Relaxed structures: Fm-3m Al(100) on C2/c Ba2ZnO3(001)

4 cells of Al(100) on 1 of Ba2ZnO3(001), with [01-1] along [100]; the film is strained by +3.1% and +0.7% in the plane and −1.9% along its normal. The learned potential PET-MAD placed the film on the substrate, for up to three pairs of terminations. DFT then relaxed up to 6 Å on each side of the interface, with the rest of the substrate held and the rest of the film rigid, and the same atoms of each slab alone.

The strained slab of Fm-3m Al(100) alone (Al24), relaxed in r2SCAN+rVV10:
24
Lattice="5.8028 0 0 2.9014 5.6641 0 0 0 23.04" pbc="T T F"
Al 1.082 1.879 6.485
Al 3.984 1.879 6.485
Al 3.984 4.711 6.485
Al 6.885 4.711 6.485
Al 2.533 0.463 8.491
Al 5.434 0.463 8.491
Al 2.533 3.295 8.491
Al 5.434 3.295 8.491
Al 1.082 1.879 10.528
Al 3.984 1.879 10.528
Al 3.984 4.711 10.528
Al 6.885 4.711 10.528
Al 2.533 0.463 12.515
Al 5.434 0.463 12.515
Al 2.533 3.295 12.515
Al 5.434 3.295 12.515
Al 1.082 1.877 14.497
Al 3.983 1.877 14.497
Al 3.983 4.709 14.497
Al 6.884 4.709 14.497
Al 2.531 0.46 16.496
Al 5.433 0.46 16.496
Al 2.531 3.292 16.496
Al 5.433 3.292 16.496
